Relaxed surfaces of Sc2Se4CuLi (P21/m)

Miller indices refer to the conventional cell with roughly a = 13.4 Å, b = 3.9 Å, c = 6.3 Å, beta = 90.3°. A slab's termination, or an adsorbate's site, needn't be the most stable one. Unless it was free, the lattice is the bulk crystal's, which may come from another functional.

A (10-1) slab (4 Cu, 4 Li, 8 Sc and 16 Se atoms), relaxed in r2SCAN with the first 14 atoms held:
32
Lattice="3.9236 0 0 0 14.5061 0 0 0 25.9448" pbc="T T F"
Sc 2.943 8.818 10.772
Sc 2.943 1.563 10.899
Se 2.943 6.133 11.188
Se 0.981 14.25 11.547
Li 2.943 12.598 11.93
Cu 0.981 6.894 12.549
Se 0.981 9.297 12.501
Se 2.943 2.623 13.444
Cu 2.943 5.025 13.395
Li 0.981 13.827 14.014
Se 2.943 12.175 14.398
Se 0.981 5.787 14.757
Sc 0.981 10.357 15.045
Sc 0.981 3.102 15.173
Se 2.943 5.092 7.522
Li 0.981 2.088 7.969
Cu 2.943 7.36 8.087
Se 2.943 0.343 8.321
Se 0.981 8.438 8.8
Sc 0.981 5.624 9.202
Sc 0.981 13.156 9.197
Se 2.943 11.449 9.646
Se 0.981 3.122 10.22
Se 2.943 8.798 15.725
Se 0.981 0.47 16.299
Sc 2.943 6.296 16.743
Sc 2.943 13.27 16.748
Se 2.943 3.482 17.145
Se 0.981 11.577 17.624
Cu 0.981 4.56 17.858
Li 2.943 9.832 17.976
Se 0.981 6.828 18.423

A (001) slab (4 Cu, 4 Li, 8 Sc and 16 Se atoms), relaxed in r2SCAN with the first 14 atoms held:
32
Lattice="3.9236 0 0 0 13.3203 0 0 0 29.6331" pbc="T T F"
Se 2.943 4.224 11.94
Li 2.943 12.814 12.608
Sc 0.981 5.424 13.274
Sc 2.943 8.914 13.259
Li 0.981 1.524 13.925
Se 0.981 10.114 14.593
Se 2.943 6.697 14.83
Se 2.943 0.217 15.005
Se 0.981 3.593 15.257
Cu 0.981 7.986 15.708
Sc 0.981 12.198 16.397
Sc 2.943 2.479 16.611
Cu 2.943 6.691 17.3
Se 2.943 11.085 17.751
Li 0.981 1.105 7.477
Se 2.943 13.14 8.392
Se 0.981 3.271 8.577
Sc 2.943 2.27 9.917
Sc 0.981 12.151 10.016
Se 2.943 10.772 11.137
Cu 2.943 6.483 11.404
Se 0.981 0.91 11.519
Se 0.981 7.728 11.656
Se 0.981 1.14 18.044
Se 0.981 8.032 18.1
Se 2.943 4.554 18.444
Li 2.943 13.22 19.061
Sc 0.981 5.921 19.564
Sc 2.943 9.338 19.76
Se 0.981 10.417 21.106
Se 2.943 6.822 21.322
Cu 0.981 8.137 21.53

A (101) slab (4 Cu, 4 Li, 8 Sc and 16 Se atoms), relaxed in r2SCAN:
32
Lattice="3.9236 0 0 0 15.1164 0 0 0 25.9909" pbc="T T F"
Li 0.981 5.91 7.437
Se 0.981 8.328 7.714
Se 0.981 13.4 8.543
Se 2.943 5.033 8.751
Cu 2.943 12.133 8.966
Sc 2.943 7.786 9.316
Sc 2.943 15.091 9.595
Se 0.981 1.726 9.86
Se 2.943 10.395 10.517
Sc 0.981 4.559 10.592
Sc 0.981 12.051 11.156
Se 0.981 7.151 11.272
Cu 0.981 0.389 11.841
Se 2.943 13.957 11.938
Se 2.943 3.974 12.283
Li 2.943 6.461 12.83
Li 0.981 8.938 13.161
Se 0.981 11.425 13.708
Se 0.981 1.442 14.053
Cu 2.943 15.01 14.15
Se 2.943 8.248 14.719
Sc 2.943 3.349 14.835
Sc 2.943 10.84 15.399
Se 0.981 5.004 15.474
Se 2.943 13.673 16.131
Sc 0.981 0.308 16.396
Sc 0.981 7.613 16.675
Cu 0.981 3.267 17.025
Se 0.981 10.366 17.24
Se 2.943 1.999 17.448
Se 2.943 7.071 18.276
Li 2.943 9.49 18.554
